Relaxed point defects in Rh2Ge3Se3 (R-3)

Each is one defect in a periodic cell, named by the atoms that it adds and removes. Nearby atoms may have rearranged, and its site needn't be the most stable one. Unless it was free, the lattice is the bulk crystal's, which may come from another functional.

One Se vacancy (Ge24Rh16Se23, charge -3, atomic moments summing to 0.8 μB), relaxed in r2SCAN:
63
Lattice="-6.0626 -10.5008 0 -12.1253 0 0 0 -7.0005 -9.953" pbc="T T T"
Se -10.84 -12.311 -9.95
Se -3.966 -10.733 -9.939
Se -8.177 -15.259 -8.936
Se -12.994 -9.988 -8.866
Se -9.18 -6.237 -8.849
Rh -6.003 -13.935 -8.724
Rh -9.109 -8.772 -8.696
Rh -3.05 -8.703 -8.671
Rh -12.13 -14.002 -8.641
Ge -3.996 -12.677 -8.389
Ge -9.035 -11.142 -8.398
Ge -5.154 -7.609 -8.365
Ge -11.201 -8.793 -7.541
Ge -2.017 -6.853 -7.515
Ge -17.173 -15.683 -7.393
Ge -10.069 -14.128 -7.384
Ge -13.056 -12.167 -7.373
Ge -7.199 -5.205 -7.354
Ge -6.909 -13.124 -6.711
Ge -3.1 -9.821 -6.551
Ge -8.114 -8.262 -6.562
Rh -9.057 -12.272 -6.266
Rh -12.121 -7.013 -6.27
Rh -15.152 -12.198 -6.24
Rh -6.099 -7.006 -6.236
Se -11.255 -11.054 -6.015
Se -3.873 -5.715 -5.993
Se -9.07 -4.206 -5.977
Se -5.277 -12.495 -5.023
Se -8.175 -10.237 -4.983
Se -4.77 -8.791 -4.976
Se -13.391 -8.692 -4.954
Se -10.043 -7.256 -4.969
Se -2.962 -2.832 -3.972
Se -14.264 -11.779 -3.934
Se -6.944 -6.513 -3.92
Rh -12.067 -10.5 -3.714
Rh -6.067 -10.509 -3.684
Rh -3.064 -5.308 -3.694
Rh -9.147 -5.226 -3.695
Ge -11.499 -4.44 -3.501
Ge -10.076 -9.219 -3.396
Ge -15.025 -7.656 -3.367
Ge -10.959 -12.313 -2.609
Ge -5.139 -5.307 -2.598
Ge -8.154 -3.402 -2.571
Ge -16.155 -10.62 -2.396
Ge -6.98 -8.681 -2.405
Ge -1.074 -1.76 -2.42
Ge -13.023 -9.905 -1.573
Ge -9.195 -6.335 -1.594
Ge -14.113 -4.816 -1.638
Rh -9.082 -8.706 -1.268
Rh -12.137 -3.536 -1.262
Rh -6.077 -3.483 -1.322
Rh -15.128 -8.795 -1.243
Se -9.03 -11.235 -1.059
Se -5.195 -7.555 -1.049
Se -10.011 -2.236 -1.047
Se -11.288 -8.949 -0.019
Se -14.23 -6.748 -0.004
Se -7.358 -5.188 -0.049
Se -6.899 -1.515 -0.004

One Se vacancy (Ge24Rh16Se23, charge -5, atomic moments summing to 0.8 μB), relaxed in r2SCAN:
63
Lattice="-6.0626 -10.5008 0 -12.1253 0 0 0 -7.0005 -9.953" pbc="T T T"
Se -14.244 -13.725 -9.951
Se -3.979 -10.729 -9.93
Se -6.893 -8.506 -9.94
Se -8.176 -15.26 -8.944
Se -13.001 -9.996 -8.901
Se -9.165 -6.244 -8.863
Rh -6.032 -13.931 -8.707
Rh -9.111 -8.783 -8.687
Rh -3.053 -8.692 -8.683
Rh -12.13 -13.991 -8.643
Ge -8.992 -11.158 -8.362
Ge -5.151 -7.592 -8.37
Ge -4.074 -12.641 -8.347
Ge -11.212 -8.816 -7.544
Ge -2.025 -6.849 -7.518
Ge -17.192 -15.683 -7.421
Ge -10.07 -14.111 -7.383
Ge -13.058 -12.152 -7.375
Ge -7.207 -5.202 -7.367
Ge -3.114 -9.808 -6.56
Ge -8.113 -8.266 -6.558
Ge -6.976 -13.638 -6.447
Rh -9.051 -12.292 -6.262
Rh -12.121 -7.019 -6.273
Rh -15.145 -12.174 -6.234
Rh -6.102 -6.999 -6.243
Se -15.136 -14.687 -5.984
Se -11.26 -11.054 -6.013
Se -3.862 -5.706 -5.998
Se -5.253 -12.44 -5.033
Se -8.155 -10.257 -5.001
Se -4.767 -8.778 -4.991
Se -13.398 -8.693 -4.96
Se -10.045 -7.25 -4.965
Se -2.985 -2.836 -3.964
Se -14.249 -11.774 -3.931
Se -6.951 -6.507 -3.928
Rh -12.063 -10.492 -3.708
Rh -6.052 -10.486 -3.686
Rh -3.106 -5.294 -3.691
Rh -9.139 -5.212 -3.708
Ge -11.486 -4.332 -3.605
Ge -10.062 -9.223 -3.41
Ge -14.97 -7.607 -3.345
Ge -10.964 -12.316 -2.595
Ge -5.152 -5.309 -2.582
Ge -8.153 -3.4 -2.568
Ge -16.144 -10.605 -2.405
Ge -6.967 -8.663 -2.414
Ge -1.071 -1.751 -2.442
Ge -14.05 -4.868 -1.709
Ge -13.014 -9.881 -1.579
Ge -9.192 -6.319 -1.601
Rh -15.118 -8.785 -1.254
Rh -9.08 -8.692 -1.282
Rh -12.134 -3.521 -1.288
Rh -6.095 -3.487 -1.307
Se -9.014 -11.222 -1.065
Se -5.199 -7.555 -1.056
Se -10.012 -2.222 -1.045
Se -11.276 -8.931 -0.02
Se -10.843 -5.302 -0.006
Se -7.351 -5.194 -0.018

One interstitial Rh atom (Ge24Rh17Se24, charge +1), loosely relaxed in r2SCAN:
65
Lattice="-6.0626 -10.5008 0 -12.1253 0 0 0 -7.0005 -9.953" pbc="T T T"
Se -11.262 -15.961 -9.929
Se -7.865 -15.597 -9.096
Rh -17.66 -16.626 -9.036
Se -9.111 -6.341 -8.999
Se -13.007 -9.95 -8.925
Rh -9.057 -8.82 -8.766
Rh -3.085 -8.744 -8.699
Rh -12.174 -13.999 -8.642
Rh -6.043 -13.847 -8.623
Ge -4.03 -12.621 -8.378
Ge -9.062 -11.172 -8.381
Ge -5.182 -7.638 -8.383
Ge -11.261 -8.456 -7.965
Ge -2.078 -6.927 -7.563
Ge -13.048 -12.138 -7.354
Ge -7.211 -5.234 -7.389
Ge -10.359 -13.998 -7.159
Ge -17.135 -15.411 -7.129
Ge -3.13 -9.834 -6.561
Ge -8.128 -8.315 -6.604
Ge -7.009 -13.285 -6.531
Rh -6.135 -7.02 -6.259
Rh -12.147 -6.944 -6.314
Rh -9.127 -12.269 -6.217
Rh -15.15 -12.194 -6.238
Se -15.051 -14.676 -5.958
Se -11.286 -11.024 -6.035
Se -3.986 -5.685 -6.028
Se -5.228 -12.457 -4.972
Se -8.174 -10.248 -5
Se -4.801 -8.8 -4.999
Se -13.382 -8.692 -5.027
Se -10.022 -7.261 -5.027
Se -12.993 -5.011 -4.947
Se -14.242 -11.78 -3.952
Se -6.927 -6.481 -3.926
Se -3.061 -2.763 -3.925
Rh -12.08 -10.49 -3.74
Rh -6.062 -10.511 -3.695
Rh -3.069 -5.284 -3.736
Rh -9.124 -5.242 -3.711
Ge -10.097 -9.203 -3.434
Ge -15.078 -7.666 -3.418
Ge -11.229 -4.149 -3.372
Ge -5.182 -5.144 -2.763
Ge -11.004 -12.269 -2.59
Ge -8.131 -3.387 -2.584
Ge -16.118 -10.639 -2.441
Ge -6.993 -8.728 -2.405
Ge -1.112 -1.716 -2.398
Ge -12.968 -9.877 -1.602
Ge -9.184 -6.37 -1.58
Ge -14.184 -4.803 -1.587
Rh -15.067 -8.819 -1.308
Rh -9.091 -8.74 -1.301
Rh -12.179 -3.528 -1.265
Rh -6.069 -3.505 -1.339
Se -9.091 -11.247 -1.072
Se -9.988 -2.258 -1.083
Se -5.227 -7.846 -0.895
Se -14.27 -6.762 -0.029
Se -10.878 -5.319 -0.004
Se -7.357 -5.222 -0.019
Se -3.96 -3.733 -0.036
Se -6.873 -1.565 -0.03

One interstitial Rh atom (Ge24Rh17Se24, charge +3), relaxed in r2SCAN:
65
Lattice="-6.0626 -10.5008 0 -12.1253 0 0 0 -7.0005 -9.953" pbc="T T T"
Se -3.933 -10.734 -9.95
Se -15.188 -16.76 -8.947
Se -8.21 -15.245 -8.916
Se -12.987 -9.931 -8.942
Rh -12.129 -13.969 -8.693
Rh -6.035 -13.978 -8.705
Rh -9.097 -8.772 -8.746
Rh -3.05 -8.683 -8.712
Ge -4.03 -12.7 -8.376
Ge -9.023 -11.14 -8.413
Ge -5.157 -7.572 -8.406
Ge -17.077 -15.771 -7.571
Ge -11.201 -8.782 -7.603
Ge -2.028 -6.861 -7.594
Ge -13.274 -15.682 -7.437
Ge -10.1 -14.058 -7.408
Ge -13.052 -12.139 -7.411
Ge -6.977 -13.338 -6.58
Ge -3.11 -9.812 -6.586
Ge -8.121 -8.303 -6.614
Rh -15.15 -12.183 -6.26
Rh -9.076 -12.237 -6.264
Rh -12.141 -6.967 -6.285
Rh -6.132 -6.963 -6.24
Se -15.14 -14.699 -6.081
Se -11.263 -10.98 -6.07
Se -3.967 -5.669 -6.042
Se -5.221 -12.44 -5.009
Se -8.175 -10.229 -5.008
Se -4.795 -8.772 -5.002
Se -13.403 -8.681 -5.007
Se -10.042 -7.242 -5.009
Se -12.996 -5.034 -4.965
Se -7.138 -6.686 -4.064
Se -9.133 -13.218 -3.963
Se -14.246 -11.736 -3.979
Rh -6.003 -4.718 -3.943
Rh -12.085 -10.453 -3.757
Rh -9.047 -5.216 -3.797
Rh -3.107 -5.245 -3.753
Rh -6.056 -10.497 -3.7
Ge -15.087 -7.666 -3.455
Ge -10.091 -9.189 -3.406
Ge -11.196 -4.086 -3.425
Ge -8.067 -3.324 -2.673
Ge -10.974 -12.21 -2.592
Ge -7.171 -12.196 -2.412
Ge -16.134 -10.609 -2.423
Ge -7.019 -8.785 -2.356
Ge -4.801 -5.413 -2.089
Ge -13.015 -9.842 -1.624
Ge -9.167 -6.31 -1.594
Ge -14.119 -4.782 -1.593
Rh -6.06 -3.461 -1.359
Rh -15.125 -8.764 -1.293
Rh -9.098 -8.693 -1.262
Rh -12.144 -3.489 -1.29
Se -9.057 -11.199 -1.056
Se -10 -2.208 -1.072
Se -5.193 -7.593 -1.005
Se -11.301 -8.925 -0.035
Se -14.228 -6.733 -0.039
Se -10.849 -5.275 -0.036
Se -7.352 -5.184 -0.037
Se -6.893 -1.531 -0.037

One interstitial Rh atom (Ge24Rh17Se24, charge -1), loosely relaxed in r2SCAN:
65
Lattice="-6.0626 -10.5008 0 -12.1253 0 0 0 -7.0005 -9.953" pbc="T T T"
Se -11.292 -15.958 -9.944
Se -14.236 -13.743 -9.942
Se -10.852 -12.294 -9.935
Se -3.944 -10.748 -9.947
Se -8.198 -15.264 -8.902
Se -12.998 -9.976 -8.888
Se -9.113 -6.273 -8.895
Rh -6.02 -13.991 -8.682
Rh -9.103 -8.782 -8.68
Rh -3.055 -8.716 -8.674
Rh -12.127 -13.999 -8.628
Ge -4.024 -12.703 -8.369
Ge -9.002 -11.157 -8.375
Ge -5.169 -7.626 -8.366
Ge -17.069 -15.791 -7.555
Ge -11.202 -8.815 -7.559
Ge -2.035 -6.881 -7.558
Ge -10.08 -14.11 -7.36
Ge -13.059 -12.174 -7.357
Ge -7.185 -5.217 -7.364
Ge -6.955 -13.37 -6.556
Ge -3.128 -9.836 -6.549
Ge -8.103 -8.296 -6.55
Rh -12.125 -6.996 -6.278
Rh -9.059 -12.273 -6.234
Rh -15.159 -12.205 -6.226
Rh -6.109 -7.014 -6.227
Se -15.13 -14.727 -6.012
Se -11.263 -11.018 -6.023
Se -3.936 -5.714 -6.001
Se -5.233 -12.451 -4.974
Se -8.166 -10.246 -4.979
Se -4.791 -8.799 -4.968
Se -13.416 -8.682 -4.981
Se -10.021 -7.278 -4.975
Se -12.935 -5.03 -4.973
Rh -6.012 -3.578 -4.057
Se -9.033 -13.247 -3.906
Se -14.327 -11.706 -3.903
Se -6.948 -6.56 -3.896
Rh -6.062 -10.499 -3.669
Rh -12.094 -10.445 -3.712
Rh -2.997 -5.304 -3.701
Rh -9.155 -5.249 -3.708
Ge -10.083 -9.221 -3.373
Ge -15.074 -7.66 -3.374
Ge -11.216 -4.114 -3.362
Ge -11.064 -12.355 -2.736
Ge -5.134 -5.298 -2.657
Ge -8.004 -3.405 -2.745
Ge -16.179 -10.607 -2.357
Ge -6.994 -8.714 -2.361
Ge -1.092 -1.686 -2.356
Ge -13.027 -9.87 -1.578
Ge -9.192 -6.341 -1.57
Ge -14.154 -4.791 -1.568
Rh -6.055 -3.499 -1.274
Rh -15.135 -8.775 -1.241
Rh -9.092 -8.711 -1.237
Rh -12.164 -3.505 -1.235
Se -5.211 -7.567 -1.019
Se -10.031 -2.185 -1.003
Se -2.958 -0.714 -1.012
Se -7.34 -5.205 -0.006
Se -6.903 -1.538 -0.004

One interstitial Rh atom (Ge24Rh17Se24, charge -3), loosely relaxed in r2SCAN:
65
Lattice="-6.0626 -10.5008 0 -12.1253 0 0 0 -7.0005 -9.953" pbc="T T T"
Se -14.233 -13.732 -9.9
Se -10.884 -12.273 -9.898
Se -3.959 -10.739 -9.911
Se -8.204 -15.248 -8.921
Se -13.024 -9.888 -8.925
Se -9.202 -6.274 -8.918
Rh -6.046 -13.943 -8.703
Rh -9.136 -8.767 -8.688
Rh -3.086 -8.681 -8.695
Rh -12.137 -14.023 -8.597
Ge -9.02 -11.132 -8.387
Ge -5.214 -7.618 -8.391
Ge -4.021 -12.679 -8.346
Ge -17.147 -15.781 -7.59
Ge -11.273 -8.797 -7.619
Ge -2.028 -6.867 -7.598
Ge -7.252 -5.201 -7.276
Ge -10.138 -14.061 -7.232
Ge -12.95 -12.626 -6.774
Ge -6.963 -13.351 -6.56
Ge -3.077 -9.86 -6.586
Ge -8.129 -8.293 -6.575
Rh -12.16 -6.987 -6.287
Rh -15.222 -12.202 -6.184
Rh -9.034 -12.221 -6.232
Rh -6.138 -7.054 -6.233
Se -15.329 -14.763 -6.064
Se -11.255 -10.953 -6.04
Se -3.896 -5.737 -5.988
Rh -5.984 -4.005 -5.607
Se -8.168 -10.205 -4.962
Se -4.763 -8.809 -4.964
Se -13.402 -8.684 -4.977
Se -10.057 -7.265 -4.985
Se -5.263 -12.435 -4.95
Se -12.92 -5.014 -4.939
Se -9.099 -13.246 -3.928
Se -14.28 -11.755 -3.899
Se -6.925 -6.543 -3.909
Rh -9.099 -5.258 -3.772
Rh -6.069 -10.483 -3.653
Rh -12.079 -10.441 -3.717
Rh -3.002 -5.295 -3.703
Ge -7.305 -3.555 -3.469
Ge -10.096 -9.167 -3.377
Ge -15.066 -7.665 -3.381
Ge -11.125 -4.086 -3.316
Ge -10.977 -12.243 -2.589
Ge -5.114 -5.314 -2.626
Ge -6.99 -8.674 -2.36
Ge -1.128 -1.691 -2.378
Ge -16.199 -10.637 -2.304
Ge -13.037 -9.868 -1.581
Ge -9.17 -6.268 -1.584
Ge -14.159 -4.791 -1.545
Rh -6.008 -3.489 -1.368
Rh -9.103 -8.668 -1.252
Rh -15.141 -8.769 -1.246
Rh -12.196 -3.481 -1.244
Se -9.073 -11.188 -1.035
Se -5.207 -7.53 -1.028
Se -10.088 -2.156 -0.992
Se -7.346 -5.134 -0.055
Se -6.941 -1.547 -0.066
Se -11.311 -8.947 0.001

One interstitial Rh atom (Ge24Rh17Se24, charge +2, atomic moments summing to 0.9 μB), relaxed in r2SCAN:
65
Lattice="-6.0626 -10.5008 0 -12.1253 0 0 0 -7.0005 -9.953" pbc="T T T"
Se -3.932 -10.726 -9.942
Se -15.189 -16.759 -8.945
Se -8.211 -15.24 -8.921
Se -12.988 -9.931 -8.938
Rh -12.129 -13.967 -8.689
Rh -6.031 -13.972 -8.703
Rh -9.099 -8.767 -8.739
Rh -3.054 -8.683 -8.71
Ge -4.026 -12.696 -8.378
Ge -9.016 -11.134 -8.407
Ge -5.155 -7.573 -8.407
Ge -17.08 -15.772 -7.574
Ge -11.2 -8.777 -7.602
Ge -2.035 -6.856 -7.592
Ge -13.265 -15.685 -7.427
Ge -10.096 -14.066 -7.403
Ge -13.049 -12.138 -7.408
Ge -6.973 -13.339 -6.578
Ge -3.111 -9.813 -6.586
Ge -8.119 -8.286 -6.608
Rh -15.146 -12.184 -6.26
Rh -9.076 -12.239 -6.262
Rh -12.144 -6.969 -6.293
Rh -6.122 -6.977 -6.261
Se -15.138 -14.703 -6.076
Se -11.261 -10.98 -6.067
Se -3.968 -5.667 -6.029
Se -5.219 -12.439 -5.011
Se -8.174 -10.222 -5.011
Se -4.791 -8.775 -5.005
Se -13.4 -8.677 -5.003
Se -10.051 -7.235 -5.013
Se -12.986 -5.028 -4.969
Se -9.119 -13.217 -3.956
Se -14.248 -11.737 -3.973
Se -7.124 -6.75 -4.025
Rh -6.058 -4.687 -3.976
Rh -12.084 -10.457 -3.756
Rh -9.068 -5.221 -3.791
Rh -6.055 -10.499 -3.701
Rh -3.085 -5.237 -3.744
Ge -10.09 -9.184 -3.41
Ge -15.084 -7.657 -3.45
Ge -11.197 -4.091 -3.417
Ge -8.034 -3.349 -2.695
Ge -10.975 -12.226 -2.605
Ge -7.167 -12.193 -2.411
Ge -16.136 -10.615 -2.42
Ge -7.014 -8.781 -2.357
Ge -4.859 -5.427 -2.161
Ge -13.018 -9.846 -1.624
Ge -9.165 -6.313 -1.599
Ge -14.137 -4.767 -1.585
Rh -15.128 -8.764 -1.293
Rh -9.1 -8.695 -1.262
Rh -12.147 -3.489 -1.285
Rh -6.041 -3.459 -1.346
Se -9.053 -11.199 -1.054
Se -9.995 -2.208 -1.07
Se -5.203 -7.598 -1.009
Se -11.303 -8.921 -0.038
Se -14.233 -6.729 -0.037
Se -10.844 -5.273 -0.033
Se -7.342 -5.174 -0.033
Se -6.894 -1.525 -0.039

One interstitial Rh atom (Ge24Rh17Se24, charge -2, atomic moments summing to 0.9 μB), loosely relaxed in r2SCAN:
65
Lattice="-6.0626 -10.5008 0 -12.1253 0 0 0 -7.0005 -9.953" pbc="T T T"
Se -11.313 -15.947 -9.938
Se -14.227 -13.728 -9.881
Se -10.89 -12.276 -9.882
Se -3.967 -10.735 -9.921
Se -15.261 -16.772 -8.922
Se -8.199 -15.241 -8.928
Se -13.026 -9.897 -8.923
Rh -6.044 -13.932 -8.708
Rh -9.136 -8.763 -8.692
Rh -3.088 -8.686 -8.704
Rh -12.135 -14.037 -8.538
Ge -9.018 -11.126 -8.389
Ge -5.221 -7.634 -8.399
Ge -4.017 -12.672 -8.344
Ge -17.148 -15.771 -7.593
Ge -11.276 -8.791 -7.632
Ge -2.017 -6.878 -7.625
Ge -10.076 -14.061 -7.276
Ge -7.28 -5.238 -7.284
Ge -12.937 -12.634 -6.721
Ge -6.953 -13.341 -6.56
Ge -3.076 -9.863 -6.591
Ge -8.133 -8.301 -6.575
Rh -12.163 -6.983 -6.298
Rh -15.214 -12.207 -6.175
Rh -9.029 -12.218 -6.235
Rh -6.138 -7.064 -6.239
Se -9.264 -4.263 -6.062
Se -11.249 -10.958 -6.029
Se -3.897 -5.742 -5.993
Rh -5.912 -4.075 -5.604
Se -8.174 -10.206 -4.959
Se -4.765 -8.809 -4.967
Se -13.402 -8.679 -4.985
Se -10.062 -7.26 -4.991
Se -5.257 -12.428 -4.948
Se -12.925 -5.01 -4.948
Se -9.106 -13.25 -3.934
Se -14.285 -11.733 -3.901
Se -6.924 -6.529 -3.92
Rh -9.105 -5.252 -3.78
Rh -6.074 -10.477 -3.652
Rh -12.081 -10.434 -3.714
Rh -3.012 -5.294 -3.705
Ge -10.099 -9.161 -3.38
Ge -15.068 -7.67 -3.39
Ge -7.379 -3.527 -3.437
Ge -11.14 -4.086 -3.322
Ge -10.974 -12.236 -2.598
Ge -5.096 -5.347 -2.579
Ge -6.998 -8.677 -2.358
Ge -1.126 -1.69 -2.376
Ge -16.209 -10.627 -2.294
Ge -13.039 -9.858 -1.577
Ge -9.181 -6.264 -1.581
Ge -14.156 -4.79 -1.545
Rh -6.006 -3.49 -1.389
Rh -9.105 -8.664 -1.251
Rh -15.143 -8.758 -1.241
Rh -12.196 -3.481 -1.242
Se -9.077 -11.188 -1.04
Se -5.203 -7.513 -1.03
Se -10.084 -2.158 -0.998
Se -7.35 -5.128 -0.062
Se -6.945 -1.549 -0.075

One interstitial Ge atom (Ge25Rh16Se24, charge +2), loosely relaxed in r2SCAN:
65
Lattice="-6.0626 -10.5008 0 -12.1253 0 0 0 -7.0005 -9.953" pbc="T T T"
Se -8.109 -15.334 -9.028
Se -15.227 -16.771 -8.94
Se -13.026 -9.911 -8.945
Rh -6.044 -13.976 -8.718
Rh -9.125 -8.771 -8.717
Rh -3.098 -8.702 -8.705
Rh -12.129 -13.983 -8.599
Ge -4.065 -12.679 -8.393
Ge -9.049 -11.147 -8.416
Ge -5.208 -7.613 -8.38
Ge -9.833 -14.141 -7.723
Ge -17.083 -15.759 -7.553
Ge -11.224 -8.731 -7.627
Ge -2.045 -6.92 -7.566
Ge -13.178 -12.06 -7.483
Ge -7.28 -5.256 -7.425
Ge -6.97 -13.388 -6.56
Ge -3.18 -9.804 -6.562
Ge -8.138 -8.293 -6.578
Rh -9.147 -12.325 -6.27
Rh -15.206 -12.177 -6.261
Rh -12.153 -6.98 -6.285
Rh -6.149 -7.001 -6.253
Se -15.167 -14.7 -6.044
Se -11.319 -10.996 -6.032
Se -4.003 -5.671 -6.016
Ge -11.49 -13.738 -5.87
Se -5.263 -12.434 -5
Se -8.208 -10.27 -5.024
Se -4.833 -8.77 -4.989
Se -13.436 -8.688 -4.991
Se -10.042 -7.244 -4.987
Se -12.988 -5.028 -4.98
Se -14.296 -11.75 -3.957
Se -6.961 -6.447 -3.941
Se -3.067 -2.765 -3.921
Rh -12.117 -10.473 -3.728
Rh -6.1 -10.483 -3.708
Rh -3.059 -5.278 -3.725
Rh -9.154 -5.201 -3.739
Ge -10.123 -9.195 -3.418
Ge -15.1 -7.644 -3.408
Ge -11.254 -4.104 -3.401
Ge -11.044 -12.27 -2.577
Ge -5.161 -5.306 -2.586
Ge -8.132 -3.367 -2.6
Ge -7.184 -12.173 -2.39
Ge -16.179 -10.596 -2.422
Ge -7.019 -8.651 -2.442
Ge -13.064 -9.861 -1.604
Ge -9.203 -6.323 -1.619
Ge -14.192 -4.774 -1.588
Rh -15.158 -8.763 -1.277
Rh -9.114 -8.697 -1.291
Rh -12.196 -3.487 -1.271
Rh -6.094 -3.485 -1.308
Se -9.098 -11.211 -1.067
Se -5.219 -7.51 -1.072
Se -10.022 -2.206 -1.065
Se -11.32 -8.942 -0.01
Se -14.249 -6.736 -0.002
Se -10.871 -5.277 -0.01
Se -7.362 -5.187 -0.018
Se -3.987 -3.734 -0.008
Se -6.929 -1.528 -0.014

One interstitial Ge atom (Ge25Rh16Se24, charge +4), loosely relaxed in r2SCAN:
65
Lattice="-6.0626 -10.5008 0 -12.1253 0 0 0 -7.0005 -9.953" pbc="T T T"
Se -14.201 -13.76 -9.942
Se -10.874 -12.294 -9.922
Se -6.918 -8.546 -9.947
Se -12.834 -9.547 -9.15
Se -8.2 -15.28 -8.935
Se -9.151 -6.291 -8.908
Rh -6.075 -14.03 -8.713
Rh -9.091 -8.794 -8.681
Rh -3.078 -8.655 -8.674
Rh -12.106 -14.06 -8.586
Ge -4.045 -12.929 -8.428
Ge -8.997 -11.17 -8.38
Ge -5.222 -7.6 -8.368
Ge -14.442 -10.964 -8.192
Ge -11.061 -5.333 -7.577
Ge -11.11 -8.752 -7.47
Ge -2.074 -6.816 -7.492
Ge -9.991 -14.139 -7.392
Ge -7.244 -5.292 -7.403
Ge -12.797 -12.615 -6.931
Ge -6.969 -13.372 -6.572
Ge -8.099 -8.313 -6.542
Ge -3.131 -9.569 -6.281
Rh -9.054 -12.273 -6.237
Rh -15.093 -12.167 -6.248
Rh -12.141 -6.993 -6.232
Rh -6.126 -7.014 -6.222
Se -15.159 -14.73 -6.039
Se -11.23 -11.035 -5.971
Se -3.953 -5.718 -6.012
Se -5.212 -12.418 -5.025
Se -8.187 -10.248 -4.974
Se -12.972 -5.009 -4.976
Se -4.875 -8.728 -4.883
Se -13.384 -8.646 -4.886
Se -10.023 -7.236 -4.945
Se -14.261 -11.744 -3.917
Se -6.952 -6.468 -3.921
Se -3.082 -2.768 -3.936
Rh -12.102 -10.477 -3.708
Rh -6.081 -10.496 -3.688
Rh -3.046 -5.276 -3.726
Rh -9.122 -5.208 -3.728
Ge -10.101 -9.197 -3.378
Ge -11.217 -4.112 -3.433
Ge -15.079 -7.604 -3.308
Ge -11.031 -12.278 -2.581
Ge -5.166 -5.311 -2.606
Ge -8.121 -3.38 -2.594
Ge -7.222 -12.218 -2.456
Ge -16.19 -10.601 -2.364
Ge -7.024 -8.691 -2.385
Ge -14.105 -4.808 -1.654
Ge -13.046 -9.884 -1.565
Ge -9.215 -6.329 -1.577
Rh -9.113 -8.709 -1.252
Rh -12.148 -3.486 -1.313
Rh -6.098 -3.489 -1.303
Rh -15.149 -8.775 -1.229
Se -5.223 -7.535 -1.073
Se -9.968 -2.235 -1.057
Se -9.111 -11.204 -1.049
Se -3.958 -3.786 -0.08
Se -11.297 -8.968 -0.001
Se -7.355 -5.207 -0.012

One interstitial Ge atom (Ge25Rh16Se24, charge -2), relaxed in r2SCAN:
65
Lattice="-6.0626 -10.5008 0 -12.1253 0 0 0 -7.0005 -9.953" pbc="T T T"
Se -14.219 -13.791 -9.942
Se -10.895 -12.303 -9.879
Se -7.35 -12.275 -9.903
Se -3.974 -10.826 -9.879
Se -6.898 -8.613 -9.935
Se -8.208 -15.374 -8.879
Se -9.097 -6.338 -8.848
Rh -6.032 -14.081 -8.652
Ge -13.087 -10.076 -8.748
Rh -9.065 -8.864 -8.65
Rh -3.099 -8.813 -8.654
Rh -12.13 -14.09 -8.617
Ge -4.031 -12.799 -8.322
Ge -9.019 -11.222 -8.303
Ge -5.189 -7.676 -8.32
Ge -11.268 -8.872 -7.608
Ge -1.968 -7.018 -7.579
Ge -11.008 -5.374 -7.51
Ge -13.04 -12.249 -7.365
Ge -10.099 -14.218 -7.319
Ge -7.177 -5.279 -7.332
Ge -6.96 -13.469 -6.507
Ge -3.095 -9.926 -6.535
Ge -8.125 -8.351 -6.525
Rh -9.067 -12.38 -6.205
Rh -15.153 -12.302 -6.208
Rh -12.109 -7.055 -6.21
Rh -6.126 -7.073 -6.188
Se -11.267 -11.172 -5.967
Se -9.07 -4.299 -5.983
Se -3.939 -5.804 -5.944
Se -8.202 -10.312 -4.977
Se -5.228 -12.501 -4.948
Se -4.778 -8.866 -4.942
Se -13.396 -8.775 -4.939
Se -10.028 -7.327 -4.926
Se -12.958 -5.102 -4.892
Se -14.197 -11.908 -3.947
Se -6.939 -6.532 -3.876
Se -3.124 -2.871 -3.913
Rh -12.097 -10.571 -3.689
Rh -6.104 -10.537 -3.697
Rh -9.132 -5.299 -3.678
Rh -3.024 -5.362 -3.639
Ge -10.122 -9.274 -3.364
Ge -15.069 -7.749 -3.34
Ge -11.218 -4.136 -3.341
Ge -8.03 -3.468 -2.633
Ge -4.978 -1.873 -2.561
Ge -5.128 -5.41 -2.526
Ge -7.039 -8.728 -2.386
Ge -1.211 -1.672 -2.362
Ge -16.43 -10.666 -2.071
Ge -13.079 -9.973 -1.578
Ge -9.217 -6.386 -1.53
Ge -14.152 -4.755 -1.494
Rh -6.056 -3.596 -1.267
Rh -15.153 -8.839 -1.188
Rh -9.133 -8.772 -1.229
Rh -12.138 -3.403 -1.176
Se -9.799 -2.389 -1.089
Se -5.222 -7.606 -1.003
Se -3.141 -0.813 -1.039
Se -12.146 -0.783 -0.168
Se -11.335 -9.026 -0.004
